Relaxed structures from a DFT study of interstitial H near the interface of HfO2 on Si(001)

They can include metastable forms and reference structures, such as a clean host or a free molecule. Learned potentials proposed many of the starting structures, and made any amorphous part.

A periodic cell (H5Hf39O90Si104, charge +1), relaxed in r2SCAN:
238
Lattice="10.8885 0 0 0 10.8885 0 -0.3885 -0.5417 31.6355" pbc="T T T"
O 1.316 9.342 0.145
O 1.192 4.141 0.253
Si 7.631 8.366 0.375
Si 0.153 10.478 0.401
Si 5.345 10.691 0.417
Si 2.405 3.066 0.528
Si 10.87 5.181 0.643
Si 7.435 3.169 0.717
Si 5.82 4.965 0.715
Si 2.379 8.211 0.672
Si 1.234 1.308 1.669
Si 9.316 9.469 1.681
Si 6.525 1.325 1.82
Si 9.298 4.014 1.904
Si 3.967 4.099 1.917
Si 6.688 6.783 1.887
Si 3.916 9.487 1.868
Si 1.135 6.739 1.96
Si 8.002 -0.028 3.094
Si 10.719 2.595 3.13
Si 2.544 0.007 3.165
Si 5.274 8.114 3.216
Si 10.618 8.143 3.188
Si 5.21 2.646 3.267
Si 2.58 5.436 3.261
Si 8.047 5.458 3.28
Si 9.346 1.294 4.524
Si 1.182 4.009 4.513
Si 1.147 9.514 4.506
Si 6.656 9.508 4.512
Si 3.867 1.307 4.615
Si 6.621 4.051 4.558
Si 3.904 6.796 4.612
Si 9.375 6.793 4.641
Si 5.284 -0.051 5.905
Si 10.689 -0.045 5.908
Si 2.514 2.689 5.935
Si 7.997 2.678 5.892
Si 5.262 5.406 5.936
Si 10.752 5.389 5.914
Si 2.51 8.161 5.907
Si 7.978 8.16 5.928
Si 1.149 1.328 7.271
Si 6.633 1.321 7.274
Si 3.891 4.047 7.296
Si 9.361 4.042 7.252
Si 1.195 6.764 7.292
Si 6.623 6.788 7.273
Si 3.901 9.493 7.26
Si 9.34 9.496 7.299
Si 2.542 -0.021 8.596
Si 5.265 2.679 8.638
Si 10.696 2.69 8.638
Si 8.007 5.422 8.592
Si 5.245 8.127 8.63
Si 10.7 8.121 8.641
Si 7.978 -0.036 8.662
Si 2.549 5.411 8.672
Si 6.65 4.077 9.949
Si 3.878 1.316 9.991
Si 9.344 1.34 10.009
Si 1.168 4.036 10.018
Si 3.926 6.769 10.025
Si 9.341 6.752 10.004
Si 1.2 9.505 9.955
Si 6.59 9.483 10.011
Si 10.744 -0.026 11.323
Si 7.987 2.743 11.334
Si 2.552 8.166 11.329
Si 5.214 -0.039 11.369
Si 2.534 2.668 11.377
Si 5.309 5.389 11.358
Si 10.707 5.405 11.381
Si 7.935 8.082 11.351
Si 6.555 1.423 12.634
Si 9.341 9.483 12.587
Si 3.936 4.027 12.699
Si 1.222 6.797 12.674
Si 1.183 1.306 12.769
Si 9.34 4.057 12.766
Si 6.617 6.721 12.8
Si 3.869 9.481 12.774
Si 7.983 0.049 13.806
Si 2.665 5.475 14.004
Si 10.671 8.125 13.961
Si -0.151 2.711 14.116
Si 5.211 8.085 14.127
Si 2.514 -0.055 14.184
Si 5.233 2.689 14.153
Si 7.986 5.357 14.203
Si 6.677 9.589 15.14
Si 9.242 1.318 15.304
Si 1.305 4.148 15.343
Si 9.463 6.735 15.433
Si 1.104 9.391 15.433
Si 3.921 1.254 15.595
Si 6.587 4.009 15.608
Si 3.917 6.724 15.622
Si 8.103 8.327 16.424
Si 10.321 10.588 16.555
Si 2.877 3.051 16.711
Si 0.359 5.815 16.707
Si 1.977 7.595 16.668
Si 5.561 -0.034 16.759
Si 7.679 2.284 16.791
Si 5.134 5.196 17.088
O 9.16 9.481 17.196
O 6.639 1.092 17.339
O 6.969 7.618 17.312
O 3.992 4.003 17.508
O 10.585 0.404 18.026
H 8.375 2.831 17.984
O 5.023 9.856 17.964
O 1.919 2.708 18.122
H 2.165 8.015 18.075
O 0.123 5.192 18.202
H 1.4 3.531 18.306
O 5.694 5.738 18.535
Hf 5.972 7.969 19.013
Hf 9.202 10.216 19.296
O 7.708 8.965 19.385
Hf 0.948 1.332 19.523
O 1.693 10.293 19.517
O 3.918 7.892 19.584
Hf 3.703 10 19.699
O 4.323 1.102 19.83
O 10.572 2.825 19.799
O 8.603 6.144 19.798
O 8.093 0.902 19.892
Hf 10.112 4.855 19.978
O 6.012 3.023 20.052
Hf 3.997 3.201 20.308
O 10.118 8.756 20.301
O 2.509 4.571 20.476
Hf 6.855 4.961 20.467
O 5.499 9.755 20.624
O 8.524 3.787 20.699
O 6.536 7.114 20.735
O 10.506 0.381 20.788
Hf 6.247 0.911 20.757
O 2.122 2 21.019
O 4.842 5.063 21.09
Hf 3.359 6.629 21.154
Hf 8.384 7.866 21.177
Hf 9.205 2.008 21.411
O 0.36 5.284 21.533
Hf 0.871 9.56 21.493
O 1.54 7.642 21.579
O 2.956 10.082 21.619
O 7.668 9.88 21.861
O 7.305 1.931 22.19
O 4.08 2.873 22.283
Hf 1.664 3.83 22.296
O 4.441 7.687 22.336
O 9.152 6.362 22.396
O 6.924 4.946 22.512
O 5.239 0.468 22.628
O -0.214 2.836 22.558
Hf 3.195 0.844 22.779
Hf 5.721 9.133 22.765
O 3.047 5.44 22.939
O 10.22 8.749 22.856
Hf 0.172 6.769 23.009
O 1.099 -0.219 23.243
O 7.438 7.974 23.243
Hf 5.041 4.551 23.267
O 9.247 0.778 23.381
O 2.043 2.274 23.664
Hf 8.643 9.766 23.724
Hf 7.864 6.023 24.028
Hf 0.219 1.492 24.1
Hf 6.79 1.499 24.114
O 0.874 5.047 24.057
O 1.651 7.74 24.342
O 6.01 3.265 24.431
O 6.707 10.364 24.399
O 3.31 -0.248 24.504
O 5.754 6.017 24.521
O 9.947 6.667 24.834
O 4.991 8.617 24.761
Hf 2.632 6.008 24.967
O 3.688 4.258 25.105
O 8.567 4.432 25.218
Hf 1.663 9.574 25.297
O 0.279 2.875 25.545
O 5.138 1.338 25.593
O 8.883 9.629 25.707
O 0.735 0.408 25.791
O 8.015 1.521 25.76
Hf 10.535 4.814 25.78
O 7.673 7.064 25.842
Hf 4.781 10.283 25.927
Hf 5.699 7.279 26.11
Hf 4.407 3.005 26.426
O 3.681 6.858 26.487
O 1.43 5.684 26.555
Hf 9.427 7.782 26.587
O 0.366 8.715 26.735
O 3.057 9.507 26.801
Hf 7.819 3.298 26.857
O 5.964 4.202 26.903
O 6.245 9.215 27.052
Hf 8.029 -0.129 27.324
O 2.532 2.705 27.347
Hf 0.502 1.837 27.372
O 9.798 3.395 27.358
O 9.909 6.002 27.511
O 9.836 0.512 27.869
O 4.508 0.33 27.954
O 7.104 1.701 28.012
Hf 2.376 6.697 28.141
O 6.147 6.746 28.112
O 8.917 8.913 28.22
O 1.448 0.237 28.555
O 7.85 4.326 28.744
O 3.707 5.296 28.668
Hf -0.056 9.738 28.712
O 4.758 2.958 28.764
Hf 3.135 9.952 28.848
Hf 5.885 4.903 28.89
Hf 10.12 4.64 29.028
O 1.647 8.486 29.014
O 0.555 2.992 29.092
O 6.947 -0.44 29.2
Hf 2.532 3.635 29.162
O 1.23 5.388 29.183
O 4.36 8.411 29.204
Hf 6.353 8.485 29.196
Hf 5.657 1.175 29.293
O 7.482 7.344 30.48
O 10.208 10.263 30.521
O 4.409 -0.065 30.625
O 2.793 2.426 30.734
O 5.358 4.867 30.795
H 7.245 2.293 30.866
O 9.781 5.131 30.911
H 2.644 6.994 31.151
O 6.07 8.998 31.553

A periodic cell (H5Hf39O90Si104, charge -1), relaxed in r2SCAN:
238
Lattice="10.8885 0 0 0 10.8885 0 -0.3885 -0.5417 31.6355" pbc="T T T"
O 1.334 9.35 0.144
O 1.193 4.149 0.262
Si 7.64 8.381 0.375
Si 0.161 10.477 0.386
Si 5.363 10.71 0.42
Si 2.405 3.072 0.534
Si 10.868 5.19 0.638
Si 7.445 3.179 0.723
Si 5.829 4.974 0.709
Si 2.395 8.22 0.677
Si 1.233 1.313 1.665
Si 9.328 9.478 1.684
Si 6.536 1.338 1.833
Si 9.303 4.028 1.912
Si 3.974 4.109 1.916
Si 6.694 6.795 1.885
Si 3.929 9.503 1.869
Si 1.139 6.749 1.956
Si 8.015 -0.016 3.101
Si 10.725 2.606 3.132
Si 2.55 0.018 3.165
Si 5.283 8.127 3.219
Si 10.629 8.155 3.192
Si 5.218 2.662 3.273
Si 2.587 5.446 3.262
Si 8.051 5.473 3.285
Si 9.355 1.309 4.532
Si 1.189 4.019 4.519
Si 1.156 9.527 4.512
Si 6.665 9.521 4.519
Si 3.873 1.321 4.618
Si 6.628 4.068 4.566
Si 3.911 6.811 4.615
Si 9.381 6.808 4.646
Si 5.29 -0.036 5.912
Si 10.7 -0.029 5.916
Si 2.522 2.701 5.944
Si 8.005 2.695 5.899
Si 5.27 5.423 5.945
Si 10.757 5.403 5.92
Si 2.52 8.176 5.914
Si 7.987 8.175 5.938
Si 1.163 1.337 7.285
Si 6.64 1.338 7.281
Si 3.898 4.062 7.303
Si 9.365 4.06 7.263
Si 1.201 6.781 7.297
Si 6.633 6.804 7.286
Si 3.909 9.51 7.271
Si 9.348 9.516 7.307
Si 2.554 -0.011 8.622
Si 5.273 2.698 8.647
Si 10.705 2.705 8.64
Si 8.015 5.442 8.614
Si 5.256 8.147 8.642
Si 10.71 8.141 8.648
Si 7.985 -0.017 8.672
Si 2.556 5.429 8.678
Si 3.899 1.333 10.01
Si 9.355 1.361 10.015
Si 1.173 4.052 10.02
Si 6.653 4.092 9.966
Si 3.933 6.788 10.033
Si 9.349 6.787 10.02
Si 1.204 9.512 9.98
Si 6.596 9.503 10.025
Si 10.738 -0.014 11.335
Si 7.992 2.751 11.342
Si 5.245 -0.012 11.398
Si 2.54 2.689 11.38
Si 5.306 5.41 11.373
Si 10.716 5.426 11.381
Si 7.952 8.126 11.376
Si 2.559 8.167 11.356
Si 9.309 9.559 12.637
Si 6.633 1.398 12.678
Si 3.936 4.041 12.715
Si 1.241 6.776 12.706
Si 1.179 1.332 12.762
Si 9.348 4.079 12.754
Si 6.619 6.754 12.804
Si 3.876 9.504 12.784
Si 10.667 8.146 13.916
Si 8.15 0.224 13.975
Si 5.257 2.681 14.113
Si -0.109 2.782 14.094
Si 2.666 5.442 14.088
Si 5.235 8.133 14.143
Si 2.517 -0.018 14.181
Si 7.987 5.377 14.194
Si 6.72 9.672 15.093
Si 9.464 6.778 15.399
Si 1.084 9.409 15.389
Si 1.326 4.118 15.479
Si 3.942 1.3 15.566
Si 6.56 4.024 15.575
Si 3.928 6.764 15.63
Si 9.557 1.693 15.762
Si 8.087 8.368 16.384
Si 1.974 7.642 16.64
Si 10.337 10.588 16.585
Si 5.549 -0.03 16.735
Si 0.343 5.874 16.699
H 10.428 2.47 16.84
Si 7.603 2.361 16.889
Si 2.901 2.976 16.886
Si 5.133 5.212 17.075
O 9.128 9.51 17.181
O 6.585 1.117 17.346
O 6.966 7.645 17.28
O 4.031 4.025 17.577
H 2.154 8.103 18.036
O 5.01 9.865 17.959
O -0.22 0.232 18.116
H 8.046 3.014 18.148
O -0.001 5.422 18.218
O 2.378 2.339 18.314
O 5.749 5.745 18.508
Hf 5.976 7.967 18.985
Hf 9.219 10.189 19.327
Hf 0.99 1.376 19.433
O 7.713 8.929 19.393
O 3.913 7.866 19.57
O 1.706 10.281 19.588
Hf 3.696 9.975 19.703
O 10.577 2.812 19.799
O 8.578 6.122 19.837
O 8.085 0.88 19.87
O 4.318 1.045 19.931
Hf 10.12 4.835 19.94
O 5.959 2.987 20.026
Hf 3.916 3.151 20.156
O 10.11 8.711 20.333
Hf 6.825 4.934 20.41
O 2.467 4.546 20.473
O 8.503 3.758 20.646
O 5.501 9.723 20.627
O 6.504 7.096 20.716
O 10.489 0.355 20.801
Hf 6.243 0.908 20.752
O 4.808 5.04 21.022
O 2.077 1.948 21.061
Hf 3.345 6.602 21.121
Hf 8.359 7.813 21.156
Hf 9.218 1.994 21.369
O 0.334 5.261 21.531
Hf 0.876 9.571 21.477
O 1.529 7.629 21.575
O 2.983 10.041 21.658
O 7.649 9.871 21.873
O 7.319 1.931 22.168
O 4.035 2.875 22.213
Hf 1.66 3.793 22.266
O 4.434 7.645 22.321
O 9.14 6.343 22.419
O 6.896 4.941 22.469
O 5.256 0.48 22.637
O -0.227 2.815 22.563
Hf 3.209 0.868 22.722
Hf 5.696 9.109 22.732
O 3.039 5.418 22.921
O 10.213 8.731 22.889
Hf 0.165 6.756 22.987
Hf 5.018 4.51 23.191
O 7.403 7.945 23.233
O 1.088 -0.253 23.263
O 9.218 0.759 23.408
O 2.044 2.251 23.675
Hf 8.63 9.738 23.701
Hf 7.832 5.994 24.002
Hf 0.216 1.469 24.081
Hf 6.8 1.475 24.075
O 0.868 5.032 24.051
O 1.654 7.717 24.341
O 5.997 3.233 24.369
O 6.672 10.343 24.42
O 3.312 -0.245 24.491
O 5.723 5.974 24.504
O 4.964 8.58 24.744
O 9.942 6.643 24.835
Hf 2.626 5.975 24.934
O 3.669 4.22 25.082
O 8.549 4.406 25.204
Hf 1.67 9.572 25.246
O 0.257 2.851 25.537
O 5.149 1.333 25.592
O 8.859 9.605 25.7
O 0.734 0.391 25.794
O 8 1.501 25.765
Hf 10.52 4.795 25.757
O 7.654 7.031 25.831
Hf 4.797 10.269 25.878
Hf 5.676 7.245 26.079
Hf 4.382 2.98 26.401
O 1.417 5.644 26.537
O 3.667 6.815 26.481
Hf 9.414 7.764 26.556
O 0.354 8.701 26.719
Hf 7.803 3.275 26.837
O 3.065 9.476 26.775
O 5.942 4.17 26.885
O 6.238 9.19 27.041
Hf 8.015 -0.144 27.301
O 2.512 2.681 27.341
Hf 0.484 1.816 27.353
O 9.778 3.371 27.351
O 9.899 5.983 27.503
O 4.502 0.319 27.93
O 9.827 0.484 27.858
O 7.108 1.694 28.02
Hf 2.336 6.656 28.103
O 6.121 6.722 28.101
O 8.905 8.885 28.209
O 1.442 0.21 28.547
O 7.83 4.319 28.733
O 3.678 5.279 28.672
Hf -0.063 9.708 28.679
O 4.738 2.943 28.766
Hf 3.131 9.92 28.788
Hf 5.861 4.88 28.869
Hf 10.092 4.618 29.011
O 1.649 8.45 28.987
O 0.533 2.966 29.087
O 6.943 -0.454 29.183
Hf 2.508 3.613 29.151
O 1.204 5.359 29.174
O 4.392 8.441 29.243
Hf 6.373 8.47 29.165
Hf 5.642 1.157 29.271
O 7.494 7.355 30.485
O 10.21 10.235 30.504
O 4.435 -0.031 30.641
O 2.78 2.425 30.737
O 5.369 4.868 30.787
H 7.265 2.298 30.878
O 9.773 5.119 30.903
H 2.66 6.997 31.16
O 6.092 9.019 31.576

A periodic cell (H5Hf39O90Si104, charge -1), relaxed in r2SCAN:
238
Lattice="10.8885 0 0 0 10.8885 0 -0.3885 -0.5417 31.6355" pbc="T T T"
O 1.354 9.358 0.15
O 1.203 4.157 0.27
Si 7.657 8.39 0.38
Si 0.17 10.473 0.389
Si 5.397 10.733 0.44
Si 2.407 3.07 0.539
Si 10.872 5.192 0.639
Si 7.463 3.18 0.735
Si 5.842 4.97 0.717
Si 2.415 8.225 0.676
Si 1.24 1.312 1.67
Si 9.346 9.475 1.696
Si 6.565 1.344 1.861
Si 9.318 4.029 1.924
Si 3.988 4.1 1.919
Si 6.71 6.797 1.885
Si 3.951 9.509 1.867
Si 1.155 6.752 1.952
Si 8.04 -0.018 3.117
Si 10.74 2.606 3.141
Si 2.567 0.017 3.164
Si 5.298 8.129 3.219
Si 10.649 8.152 3.198
Si 5.234 2.664 3.285
Si 2.6 5.445 3.259
Si 8.065 5.476 3.289
Si 9.376 1.308 4.543
Si 1.207 4.019 4.524
Si 1.177 9.527 4.514
Si 6.683 9.516 4.524
Si 3.888 1.317 4.622
Si 6.644 4.07 4.572
Si 3.927 6.808 4.612
Si 9.399 6.806 4.65
Si 5.306 -0.04 5.915
Si 10.724 -0.03 5.92
Si 2.54 2.697 5.947
Si 8.021 2.693 5.904
Si 5.285 5.423 5.947
Si 10.774 5.401 5.925
Si 2.537 8.172 5.915
Si 8.004 8.171 5.942
Si 1.183 1.335 7.292
Si 6.656 1.334 7.284
Si 3.916 4.058 7.303
Si 9.384 4.054 7.267
Si 1.219 6.779 7.301
Si 6.648 6.799 7.289
Si 3.927 9.503 7.273
Si 9.372 9.513 7.303
Si 2.571 -0.019 8.624
Si 10.727 2.705 8.649
Si 8.028 5.431 8.613
Si 5.27 8.138 8.645
Si 8.012 -0.021 8.666
Si 5.288 2.692 8.651
Si 2.574 5.421 8.679
Si 10.728 8.143 8.65
Si 3.907 1.33 10.011
Si 9.378 1.354 10.016
Si 1.197 4.051 10.031
Si 6.668 4.084 9.973
Si 3.946 6.776 10.037
Si 9.37 6.775 10.008
Si 1.226 9.507 9.99
Si 6.625 9.497 10.01
Si -0.116 -0.002 11.346
Si 8.026 2.752 11.343
Si 5.264 -0.026 11.371
Si 2.554 2.679 11.397
Si 5.317 5.399 11.38
Si 10.742 5.439 11.382
Si 2.574 8.15 11.365
Si 7.96 8.096 11.359
Si 6.614 1.421 12.648
Si 9.368 9.495 12.593
Si 3.95 4.032 12.732
Si 9.374 4.099 12.749
Si 1.249 6.779 12.738
Si 1.206 1.333 12.805
Si 6.636 6.734 12.806
Si 3.916 9.489 12.757
Si 8.012 0.03 13.844
Si 10.683 8.145 13.976
Si 5.28 2.685 14.142
Si -0.14 2.782 14.127
Si 2.655 5.411 14.105
Si 5.233 8.095 14.135
Si 2.58 -0.058 14.166
Si 8.014 5.377 14.197
Si 6.701 9.571 15.175
Si 9.264 1.364 15.279
Si 9.449 6.779 15.433
Si 1.137 9.413 15.404
Si 1.312 4.089 15.522
Si 3.963 1.29 15.569
Si 6.613 4.022 15.597
Si 3.937 6.731 15.635
H 1.151 1.281 16.329
Si 0.022 0.28 16.463
Si 8.123 8.359 16.515
Si 0.337 5.873 16.708
Si 1.99 7.624 16.651
Si 5.562 -0.023 16.75
Si 7.697 2.29 16.784
Si 2.912 2.947 16.915
Si 5.159 5.203 17.093
O 6.645 1.109 17.314
O 6.925 7.632 17.329
O 9.107 9.407 17.292
O 4.043 4.025 17.541
H 8.385 2.838 17.979
O 5.003 9.902 17.983
O 10.577 0.485 18.068
H 2.17 8.062 18.052
O -0.009 5.417 18.224
O 2.439 2.358 18.381
O 5.733 5.727 18.541
Hf 5.954 7.969 19.038
Hf 9.224 10.166 19.176
Hf 0.999 1.393 19.471
O 7.655 8.975 19.471
O 1.668 10.283 19.518
O 3.878 7.859 19.576
Hf 3.659 9.975 19.701
O 10.59 2.845 19.793
O 8.573 6.151 19.841
O 8.09 0.85 19.862
O 4.334 1.023 19.983
O 5.958 3.005 20.004
Hf 10.106 4.855 19.955
Hf 3.937 3.137 20.188
O 10.095 8.728 20.266
Hf 6.807 4.933 20.425
O 2.468 4.535 20.491
O 8.494 3.761 20.622
O 5.437 9.675 20.657
O 10.505 0.373 20.782
Hf 6.27 0.808 20.777
O 6.5 7.088 20.751
O 2.083 1.95 21.096
O 4.797 5.04 21.055
Hf 3.307 6.588 21.127
Hf 8.369 7.838 21.142
Hf 9.198 1.983 21.338
O 0.33 5.263 21.541
Hf 0.816 9.575 21.455
O 1.49 7.632 21.573
O 2.905 10.067 21.637
O 7.526 9.955 21.931
O 7.295 1.929 22.153
O 4.048 2.861 22.246
Hf 1.641 3.785 22.275
O 4.384 7.638 22.332
O 9.113 6.328 22.412
O 6.886 4.924 22.485
O -0.244 2.8 22.553
O 5.235 0.455 22.669
Hf 3.199 0.868 22.724
O 10.119 8.716 22.805
Hf 5.653 9.089 22.764
O 3.015 5.408 22.933
Hf 0.133 6.754 22.985
Hf 5.006 4.506 23.21
O 7.387 7.962 23.233
O 1.014 -0.305 23.292
O 9.188 0.759 23.397
O 2.02 2.229 23.684
Hf 8.583 9.747 23.703
Hf 7.807 6.004 23.997
Hf 0.184 1.456 24.077
Hf 6.765 1.479 24.06
O 0.838 5.028 24.053
O 1.611 7.711 24.342
O 6.023 3.25 24.396
O 3.284 -0.274 24.479
O 5.697 5.985 24.506
O 6.636 10.352 24.494
O 9.913 6.653 24.831
O 4.934 8.569 24.758
Hf 2.597 5.971 24.933
O 3.648 4.215 25.09
O 8.524 4.422 25.197
Hf 1.639 9.572 25.237
O 0.216 2.844 25.53
O 5.083 1.351 25.565
O 8.856 9.609 25.692
O 0.717 0.393 25.803
O 7.977 1.509 25.75
Hf 10.488 4.79 25.751
O 7.623 7.036 25.837
Hf 4.785 10.278 25.87
Hf 5.645 7.24 26.096
Hf 4.34 2.979 26.423
O 1.384 5.628 26.533
O 3.631 6.806 26.49
Hf 9.386 7.762 26.556
O 0.331 8.693 26.729
Hf 7.756 3.286 26.808
O 3.048 9.466 26.77
O 5.898 4.19 26.889
O 6.211 9.191 27.05
Hf 7.984 -0.132 27.279
O 9.733 3.367 27.343
Hf 0.445 1.817 27.35
O 2.467 2.689 27.35
O 9.869 5.981 27.5
O 4.473 0.332 27.921
O 9.794 0.481 27.858
O 7.069 1.706 27.993
Hf 2.279 6.641 28.097
O 6.081 6.734 28.121
O 8.87 8.884 28.205
O 1.411 0.208 28.548
O 7.796 4.327 28.727
O 3.632 5.286 28.696
Hf -0.092 9.707 28.672
O 4.702 2.952 28.764
Hf 3.102 9.912 28.756
Hf 5.825 4.885 28.871
Hf 10.035 4.61 29.006
O 1.632 8.442 28.984
O 0.485 2.962 29.092
O 6.933 -0.431 29.171
Hf 2.459 3.614 29.161
O 1.154 5.353 29.176
Hf 6.381 8.49 29.169
Hf 5.615 1.165 29.263
O 4.407 8.507 29.294
O 7.504 7.368 30.489
O 10.201 10.217 30.511
O 4.481 0.031 30.688
O 2.76 2.418 30.734
O 5.365 4.86 30.797
H 7.285 2.292 30.895
O 9.754 5.104 30.911
H 2.675 7.001 31.157
O 6.125 9.042 31.597

A periodic cell (H5Hf39O90Si104, charge -1), relaxed in r2SCAN:
238
Lattice="10.8885 0 0 0 10.8885 0 -0.3885 -0.5417 31.6355" pbc="T T T"
O 1.345 9.337 0.152
O 1.196 4.134 0.281
Si 7.651 8.382 0.376
Si 0.175 10.468 0.381
Si 5.383 10.719 0.429
Si 2.42 3.067 0.529
Si 10.879 5.184 0.645
Si 7.459 3.175 0.729
Si 5.842 4.97 0.708
Si 2.411 8.211 0.678
Si 1.246 1.305 1.662
Si 9.342 9.472 1.685
Si 6.552 1.338 1.848
Si 9.312 4.023 1.919
Si 3.988 4.1 1.916
Si 6.706 6.79 1.886
Si 3.942 9.499 1.867
Si 1.154 6.741 1.96
Si 8.029 -0.026 3.105
Si 10.735 2.594 3.131
Si 2.558 0.006 3.164
Si 5.29 8.118 3.218
Si 10.64 8.145 3.193
Si 5.227 2.656 3.28
Si 2.598 5.434 3.264
Si 8.057 5.466 3.289
Si 9.366 1.298 4.535
Si 1.196 4.007 4.518
Si 1.165 9.517 4.514
Si 6.674 9.51 4.517
Si 3.879 1.308 4.616
Si 6.634 4.06 4.572
Si 3.92 6.799 4.617
Si 9.39 6.799 4.646
Si 5.295 -0.05 5.91
Si 10.706 -0.043 5.919
Si 2.525 2.684 5.941
Si 8.01 2.681 5.902
Si 10.762 5.39 5.919
Si 2.524 8.161 5.916
Si 7.991 8.162 5.936
Si 5.273 5.411 5.951
Si 1.166 1.325 7.288
Si 6.642 1.322 7.282
Si 3.897 4.042 7.301
Si 9.371 4.046 7.263
Si 1.204 6.764 7.3
Si 6.637 6.793 7.286
Si 3.915 9.495 7.269
Si 9.354 9.498 7.306
Si 2.553 -0.031 8.617
Si 5.268 2.676 8.647
Si 10.711 2.695 8.646
Si 8.016 5.424 8.609
Si 5.256 8.129 8.643
Si 7.99 -0.036 8.669
Si 2.554 5.403 8.678
Si 10.708 8.122 8.654
Si 3.886 1.312 10.011
Si 9.357 1.344 10.009
Si 1.176 4.037 10.039
Si 6.644 4.081 9.956
Si 3.932 6.758 10.026
Si 9.354 6.754 10.024
Si 1.21 9.491 9.98
Si 6.603 9.486 10.023
Si -0.132 -0.016 11.33
Si 7.99 2.746 11.321
Si 2.553 8.123 11.348
Si 5.226 -0.047 11.387
Si 2.54 2.667 11.399
Si 5.302 5.39 11.377
Si 10.717 5.408 11.409
Si 7.94 8.08 11.368
Si 6.57 1.437 12.631
Si 9.355 9.49 12.586
Si 3.934 4.029 12.73
Si 1.245 6.759 12.74
Si 1.188 1.309 12.793
Si 9.321 4.061 12.763
Si 6.612 6.72 12.819
Si 3.881 9.438 12.767
Si 7.99 0.058 13.796
Si 10.689 8.144 13.966
Si -0.172 2.738 14.115
Si 2.666 5.412 14.119
Si 2.553 -0.086 14.156
Si 5.265 2.708 14.156
Si 7.972 5.358 14.222
Si 5.202 8.056 14.168
Si 6.678 9.601 15.118
Si 9.245 1.324 15.296
Si 9.453 6.767 15.413
Si 1.122 9.409 15.442
Si 3.968 1.252 15.514
Si 1.256 4.097 15.454
Si 6.565 4.032 15.659
Si 3.939 6.677 15.718
H 1.233 1.383 16.433
Si 8.122 8.386 16.412
Si 10.345 -0.262 16.576
Si 5.56 -0.02 16.738
Si 2.321 2.404 16.699
Si 0.323 5.855 16.709
Si 1.978 7.599 16.67
Si 7.685 2.291 16.781
O 9.176 9.511 17.189
O 6.639 1.103 17.32
Si 5.172 5.175 17.282
O 6.948 7.757 17.291
H 8.394 2.819 17.973
O 4.202 4.076 17.969
O 5.001 9.906 17.953
O 10.546 0.423 18.063
H 2.123 8.022 18.081
O -0.026 5.386 18.212
O 2.362 2.359 18.352
O 5.931 5.87 18.576
Hf 6.013 8.027 19.049
Hf 9.21 10.253 19.332
O 7.751 8.965 19.406
Hf 0.982 1.385 19.491
O 1.684 10.294 19.528
O 3.935 7.922 19.57
Hf 3.698 10.033 19.702
O 10.562 2.837 19.785
O 8.062 0.925 19.9
O 4.301 1.123 19.89
Hf 3.931 3.268 19.887
O 8.613 6.18 19.854
O 5.995 3.056 20.046
Hf 10.131 4.862 19.976
O 10.156 8.757 20.271
Hf 6.854 5.014 20.449
O 2.475 4.557 20.461
O 5.519 9.8 20.61
Hf 6.212 1.048 20.75
O 8.514 3.803 20.661
O 10.47 0.375 20.81
O 6.555 7.198 20.815
O 4.823 5.126 20.986
O 2.028 1.93 21.097
Hf 3.357 6.641 21.117
Hf 8.453 7.861 21.193
Hf 9.219 2.033 21.389
O 0.379 5.27 21.543
Hf 0.869 9.575 21.467
O 1.527 7.651 21.57
O 2.953 10.109 21.629
O 7.714 9.846 21.868
O 7.327 1.998 22.193
O 4.002 2.935 22.176
Hf 1.731 3.79 22.254
O 4.415 7.72 22.31
O 9.151 6.308 22.424
O 6.888 4.94 22.495
O 5.278 0.528 22.621
O -0.198 2.828 22.561
Hf 3.247 0.933 22.687
Hf 5.761 9.113 22.69
O 10.171 8.693 22.807
O 3.054 5.467 22.911
Hf 0.179 6.745 22.991
Hf 4.996 4.506 23.16
O 1.021 -0.303 23.3
O 7.45 7.959 23.287
O 9.213 0.798 23.416
O 2.066 2.242 23.694
Hf 8.655 9.762 23.71
Hf 7.832 6 24.012
Hf 0.23 1.482 24.079
Hf 6.819 1.497 24.089
O 0.893 5.04 24.062
O 1.647 7.732 24.335
O 5.936 3.23 24.393
O 6.704 10.363 24.374
O 3.318 -0.232 24.462
O 5.721 5.984 24.503
O 5.003 8.595 24.725
O 9.953 6.653 24.839
Hf 2.639 6.003 24.93
O 3.655 4.24 25.058
O 8.56 4.407 25.213
Hf 1.675 9.597 25.22
O 0.26 2.86 25.536
O 5.184 1.317 25.606
O 8.868 9.612 25.707
O 0.757 0.411 25.803
O 8.009 1.514 25.782
Hf 10.537 4.806 25.755
O 7.667 7.012 25.86
Hf 4.795 10.266 25.857
Hf 5.689 7.255 26.066
Hf 4.418 3 26.346
O 1.433 5.658 26.539
O 3.679 6.838 26.481
Hf 9.424 7.769 26.56
O 0.361 8.719 26.718
O 3.076 9.489 26.763
Hf 7.828 3.289 26.861
O 5.962 4.179 26.887
O 6.252 9.206 27.034
Hf 8.026 -0.131 27.31
O 2.544 2.692 27.32
Hf 0.508 1.828 27.35
O 9.803 3.384 27.365
O 9.925 5.994 27.512
O 4.515 0.324 27.933
O 9.844 0.495 27.858
O 7.133 1.708 28.041
Hf 2.348 6.664 28.099
O 6.123 6.732 28.099
O 8.915 8.893 28.214
O 1.458 0.22 28.552
O 7.846 4.336 28.742
O 3.699 5.294 28.668
Hf -0.048 9.717 28.664
O 4.755 2.955 28.773
Hf 3.142 9.927 28.768
Hf 5.873 4.891 28.868
Hf 10.13 4.629 29.015
O 1.665 8.455 28.982
O 0.57 2.975 29.087
Hf 2.548 3.614 29.132
O 6.956 -0.446 29.186
O 1.231 5.365 29.183
Hf 6.39 8.478 29.151
Hf 5.649 1.165 29.267
O 4.415 8.467 29.259
O 7.499 7.359 30.487
O 10.227 10.227 30.503
O 4.464 -0.005 30.664
O 2.797 2.436 30.736
O 5.378 4.87 30.792
H 7.293 2.288 30.892
O 9.789 5.118 30.911
H 2.675 6.985 31.163
O 6.112 9.028 31.6
